Relaxed structures from a DFT study of Al(N(CH3)2)Cp adsorbed on Al-terminated γ-TiAl(110)

They can include metastable forms and reference structures, such as a clean host or a free molecule. Learned potentials proposed many of the starting structures, and made any amorphous part.

A slab (Al49C7H11NTi36), relaxed in rev-vdW-DF2 with the first 48 atoms held:
104
Lattice="12.1905 0 0 -4.0635 11.2331 0 0 0 27.5" pbc="T T F"
Al 0 1.404 6
Al 4.064 1.404 6
Al 8.127 1.404 6
Al 0 4.212 6
Al 4.064 4.212 6
Al 8.127 4.212 6
Al 0 7.021 6
Al 4.064 7.021 6
Al 8.127 7.021 6
Al 0 9.829 6
Al 4.064 9.829 6
Al 8.127 9.829 6
Ti 2.032 0 7.404
Ti 6.095 0 7.404
Ti 10.159 0 7.404
Ti 2.032 2.808 7.404
Ti 6.095 2.808 7.404
Ti 10.159 2.808 7.404
Ti -2.032 5.617 7.404
Ti 2.032 5.617 7.404
Ti 6.095 5.617 7.404
Ti -2.032 8.425 7.404
Ti 2.032 8.425 7.404
Ti 6.095 8.425 7.404
Al 0 1.404 8.808
Al 4.064 1.404 8.808
Al 8.127 1.404 8.808
Al 0 4.212 8.808
Al 4.064 4.212 8.808
Al 8.127 4.212 8.808
Al 0 7.021 8.808
Al 4.064 7.021 8.808
Al 8.127 7.021 8.808
Al 0 9.829 8.808
Al 4.064 9.829 8.808
Al 8.127 9.829 8.808
Ti 2.032 0 10.212
Ti 6.095 0 10.212
Ti 10.159 0 10.212
Ti 2.032 2.808 10.212
Ti 6.095 2.808 10.212
Ti 10.159 2.808 10.212
Ti -2.032 5.617 10.212
Ti 2.032 5.617 10.212
Ti 6.095 5.617 10.212
Ti -2.032 8.425 10.212
Ti 2.032 8.425 10.212
Ti 6.095 8.425 10.212
Al 0.001 1.394 11.623
Al 4.072 1.403 11.646
Al 0.003 4.218 11.62
Al 4.062 4.205 11.636
Al 8.114 4.203 11.642
Al 0 7.028 11.631
Al 4.059 7.022 11.627
Al 8.129 7.008 11.633
Al 0.002 9.841 11.643
Al 4.065 9.833 11.623
Al 8.131 9.821 11.628
Al 8.125 1.415 11.658
Ti 1.998 2.802 13.019
Ti 10.21 2.804 13.031
Ti -2.01 5.607 13.049
Ti 2.026 5.625 13.027
Ti 6.057 5.608 13.04
Ti -2.037 8.418 13.042
Ti 2.025 8.446 13.039
Ti 6.114 8.401 13.025
Ti 6.107 11.223 13.04
Ti 6.116 0.02 13.08
Ti 6.058 2.808 13.135
Ti -2.049 11.23 13.058
Al 8.16 4.218 14.323
Al 4.048 7.028 14.331
Al 4.098 9.794 14.31
Al -0.008 1.397 14.372
Al 3.994 1.394 14.408
Al 0.019 4.214 14.359
Al 3.989 4.228 14.438
Al 0.008 7.026 14.355
Al 8.131 6.996 14.355
Al -0.011 9.834 14.368
Al 8.123 9.812 14.361
Al 8.284 1.344 14.511
Al 6.236 2.601 15.73
N 7.749 1.533 16.459
H 2.517 10.995 16.595
H 2.507 4.692 16.678
H 9.045 3.19 16.794
C 3.325 4.02 16.934
H 2.298 2.026 17.031
C 7.37 0.289 17.153
C 3.205 2.613 17.167
C 4.642 4.404 17.22
H 5.047 5.414 17.175
H 4.175 10.842 17.245
C 8.754 2.241 17.273
H 9.667 1.629 17.38
C 4.441 2.127 17.585
C 5.388 3.232 17.586
H 4.658 1.104 17.885
H 7.004 0.507 18.173
H 6.29 3.267 18.202
H 8.367 2.459 18.286

A slab (Al49C7H11NTi36), relaxed in rev-vdW-DF2 with the first 48 atoms held:
104
Lattice="12.1905 0 0 -4.0635 11.2331 0 0 0 27.5" pbc="T T F"
Al 0 1.404 6
Al 4.064 1.404 6
Al 8.127 1.404 6
Al 0 4.212 6
Al 4.064 4.212 6
Al 8.127 4.212 6
Al 0 7.021 6
Al 4.064 7.021 6
Al 8.127 7.021 6
Al 0 9.829 6
Al 4.064 9.829 6
Al 8.127 9.829 6
Ti 2.032 0 7.404
Ti 6.095 0 7.404
Ti 10.159 0 7.404
Ti 2.032 2.808 7.404
Ti 6.095 2.808 7.404
Ti 10.159 2.808 7.404
Ti -2.032 5.617 7.404
Ti 2.032 5.617 7.404
Ti 6.095 5.617 7.404
Ti -2.032 8.425 7.404
Ti 2.032 8.425 7.404
Ti 6.095 8.425 7.404
Al 0 1.404 8.808
Al 4.064 1.404 8.808
Al 8.127 1.404 8.808
Al 0 4.212 8.808
Al 4.064 4.212 8.808
Al 8.127 4.212 8.808
Al 0 7.021 8.808
Al 4.064 7.021 8.808
Al 8.127 7.021 8.808
Al 0 9.829 8.808
Al 4.064 9.829 8.808
Al 8.127 9.829 8.808
Ti 2.032 0 10.212
Ti 6.095 0 10.212
Ti 10.159 0 10.212
Ti 2.032 2.808 10.212
Ti 6.095 2.808 10.212
Ti 10.159 2.808 10.212
Ti -2.032 5.617 10.212
Ti 2.032 5.617 10.212
Ti 6.095 5.617 10.212
Ti -2.032 8.425 10.212
Ti 2.032 8.425 10.212
Ti 6.095 8.425 10.212
Al 0.002 1.391 11.633
Al 4.064 1.412 11.631
Al 8.122 1.405 11.628
Al 0.003 4.204 11.628
Al 4.066 4.224 11.643
Al 8.128 4.216 11.623
Al 0.001 7.01 11.623
Al 4.073 7.019 11.646
Al 0.003 9.835 11.62
Al 4.062 9.822 11.636
Al 8.114 9.82 11.641
Al 8.125 7.031 11.658
Ti 6.09 0.007 13.028
Ti 2.027 2.801 13.043
Ti 6.089 2.829 13.04
Ti 10.177 2.784 13.026
Ti -2.02 5.606 13.04
Ti -1.982 8.421 13.03
Ti 1.998 8.418 13.019
Ti -2.011 11.224 13.048
Ti 6.058 11.224 13.04
Ti 2.015 5.613 13.058
Ti 6.117 5.636 13.08
Ti 6.06 8.424 13.135
Al 8.111 1.41 14.333
Al 8.161 4.178 14.31
Al 8.159 9.835 14.322
Al 0.004 1.38 14.355
Al 4.071 1.409 14.356
Al -0.004 4.195 14.361
Al 4.052 4.218 14.368
Al -0.009 7.013 14.372
Al 3.994 7.01 14.409
Al 0.017 9.83 14.358
Al 3.992 9.842 14.436
Al 8.284 6.962 14.51
Al 6.236 8.214 15.731
N 7.756 7.155 16.46
H 6.619 5.365 16.6
H 2.447 10.207 16.68
H -3.166 8.834 16.794
C 3.287 9.566 16.941
H 2.331 7.538 17.043
H 8.281 5.241 17.247
C 7.401 5.905 17.156
C 3.218 8.155 17.171
C 4.592 9.995 17.216
H 4.962 11.018 17.172
C 8.758 7.876 17.269
H -2.506 7.28 17.358
C 4.472 7.713 17.584
C 5.381 8.85 17.579
H 4.725 6.698 17.884
H 7.034 6.117 18.177
H 6.287 8.919 18.188
H 8.379 8.077 18.287

A slab (Al49C7H11NTi36), relaxed in rev-vdW-DF2 with the first 48 atoms held:
104
Lattice="12.1905 0 0 -4.0635 11.2331 0 0 0 27.5" pbc="T T F"
Al 0 1.404 6
Al 4.064 1.404 6
Al 8.127 1.404 6
Al 0 4.212 6
Al 4.064 4.212 6
Al 8.127 4.212 6
Al 0 7.021 6
Al 4.064 7.021 6
Al 8.127 7.021 6
Al 0 9.829 6
Al 4.064 9.829 6
Al 8.127 9.829 6
Ti 2.032 0 7.404
Ti 6.095 0 7.404
Ti 10.159 0 7.404
Ti 2.032 2.808 7.404
Ti 6.095 2.808 7.404
Ti 10.159 2.808 7.404
Ti -2.032 5.617 7.404
Ti 2.032 5.617 7.404
Ti 6.095 5.617 7.404
Ti -2.032 8.425 7.404
Ti 2.032 8.425 7.404
Ti 6.095 8.425 7.404
Al 0 1.404 8.808
Al 4.064 1.404 8.808
Al 8.127 1.404 8.808
Al 0 4.212 8.808
Al 4.064 4.212 8.808
Al 8.127 4.212 8.808
Al 0 7.021 8.808
Al 4.064 7.021 8.808
Al 8.127 7.021 8.808
Al 0 9.829 8.808
Al 4.064 9.829 8.808
Al 8.127 9.829 8.808
Ti 2.032 0 10.212
Ti 6.095 0 10.212
Ti 10.159 0 10.212
Ti 2.032 2.808 10.212
Ti 6.095 2.808 10.212
Ti 10.159 2.808 10.212
Ti -2.032 5.617 10.212
Ti 2.032 5.617 10.212
Ti 6.095 5.617 10.212
Ti -2.032 8.425 10.212
Ti 2.032 8.425 10.212
Ti 6.095 8.425 10.212
Al 4.058 1.398 11.649
Al 8.124 1.417 11.633
Al 0 4.206 11.639
Al 4.062 4.213 11.623
Al 8.131 4.213 11.635
Al -0.001 7.021 11.637
Al 4.061 7.016 11.627
Al 8.129 7.027 11.632
Al -0.004 9.83 11.636
Al 4.059 9.831 11.623
Al 8.129 9.84 11.628
Al 0.012 1.397 11.651
Ti 6.116 0.011 13.03
Ti 10.11 0.013 13.045
Ti 2.025 5.611 13.039
Ti 6.11 5.625 13.028
Ti -2.045 8.43 13.04
Ti 2.056 8.42 13.04
Ti 6.069 8.432 13.03
Ti 2.039 2.799 13.059
Ti 6.081 2.817 13.058
Ti 10.166 2.803 13.068
Ti 10.153 5.624 13.051
Ti -1.996 11.227 13.136
Al 4.083 4.251 14.319
Al 0.057 9.793 14.334
Al 8.068 9.825 14.304
Al -0.019 1.389 14.382
Al 8.103 1.418 14.377
Al -0.001 4.213 14.375
Al 8.12 4.219 14.364
Al 0.01 7.025 14.358
Al 4.065 7.016 14.353
Al 8.11 7.034 14.357
Al 4.055 9.832 14.366
Al 4.148 1.456 14.521
Al 2.213 0.043 15.883
N 3.653 1.267 16.484
H 2.324 2.927 16.606
H -2.431 8.847 16.818
H 1.082 11.013 16.825
H 4.021 3.299 17.028
H 7.895 10.825 17.008
H 5.687 1.459 17.084
C 3.221 2.537 17.109
C 4.839 0.761 17.218
C -2.33 9.756 17.412
C -3.315 10.833 17.487
H 2.996 2.385 18.175
H 4.623 0.661 18.291
C -1.427 9.952 18.484
C 1.097 0.402 18.605
H -0.557 9.33 18.688
H 0.564 1.298 18.921
C -1.821 11.093 19.206
H 2.768 0.28 20.062

A slab (Al49C7H11NTi36), relaxed in rev-vdW-DF2 with the first 48 atoms held:
104
Lattice="12.1905 0 0 -4.0635 11.2331 0 0 0 27.5" pbc="T T F"
Al 0 1.404 6
Al 4.064 1.404 6
Al 8.127 1.404 6
Al 0 4.212 6
Al 4.064 4.212 6
Al 8.127 4.212 6
Al 0 7.021 6
Al 4.064 7.021 6
Al 8.127 7.021 6
Al 0 9.829 6
Al 4.064 9.829 6
Al 8.127 9.829 6
Ti 2.032 0 7.404
Ti 6.095 0 7.404
Ti 10.159 0 7.404
Ti 2.032 2.808 7.404
Ti 6.095 2.808 7.404
Ti 10.159 2.808 7.404
Ti -2.032 5.617 7.404
Ti 2.032 5.617 7.404
Ti 6.095 5.617 7.404
Ti -2.032 8.425 7.404
Ti 2.032 8.425 7.404
Ti 6.095 8.425 7.404
Al 0 1.404 8.808
Al 4.064 1.404 8.808
Al 8.127 1.404 8.808
Al 0 4.212 8.808
Al 4.064 4.212 8.808
Al 8.127 4.212 8.808
Al 0 7.021 8.808
Al 4.064 7.021 8.808
Al 8.127 7.021 8.808
Al 0 9.829 8.808
Al 4.064 9.829 8.808
Al 8.127 9.829 8.808
Ti 2.032 0 10.212
Ti 6.095 0 10.212
Ti 10.159 0 10.212
Ti 2.032 2.808 10.212
Ti 6.095 2.808 10.212
Ti 10.159 2.808 10.212
Ti -2.032 5.617 10.212
Ti 2.032 5.617 10.212
Ti 6.095 5.617 10.212
Ti -2.032 8.425 10.212
Ti 2.032 8.425 10.212
Ti 6.095 8.425 10.212
Al -0.006 1.397 11.633
Al 4.068 1.402 11.634
Al 8.126 1.413 11.627
Al -0.001 4.208 11.625
Al 4.064 4.211 11.636
Al 8.13 4.226 11.637
Al -0.003 7.026 11.648
Al 4.058 7.007 11.633
Al -0.003 9.827 11.634
Al 4.06 9.827 11.623
Al 8.127 9.819 11.629
Al 8.14 7.03 11.652
Ti 6.124 0.005 13.039
Ti 2.038 2.785 13.038
Ti 6.102 2.817 13.043
Ti 10.148 2.817 13.037
Ti 2.053 8.413 13.03
Ti 6.046 8.413 13.046
Ti -2.045 11.227 13.037
Ti 6.064 11.229 13.032
Ti -2.013 5.629 13.059
Ti 2.013 5.603 13.058
Ti 6.097 5.627 13.069
Ti -1.993 8.433 13.137
Al 0.015 4.168 14.326
Al 8.066 9.836 14.306
Al 0.063 9.866 14.331
Al -0.024 1.389 14.351
Al 4.081 1.399 14.355
Al 8.127 1.415 14.36
Al 4.055 4.203 14.363
Al 8.13 4.223 14.371
Al 4.035 7.005 14.377
Al 8.111 7.041 14.383
Al 4.053 9.825 14.366
Al 0.086 6.969 14.523
Al -1.836 8.4 15.884
N -0.4 7.172 16.485
H -1.745 5.525 16.618
H 1.11 8.644 16.814
H -2.432 10.843 16.761
H -0.051 5.139 17.041
C -0.843 5.91 17.118
H 1.634 6.961 17.079
H 7.935 8.838 17.055
C 0.794 7.668 17.213
C -2.303 9.956 17.382
C 8.926 8.863 17.511
H -1.066 6.07 18.184
H 0.583 7.777 18.285
C -1.369 9.808 18.435
C -2.874 8.102 18.645
H -0.505 10.451 18.597
H 8.808 7.208 19.001
C -1.726 8.683 19.201
H -1.173 8.299 20.057
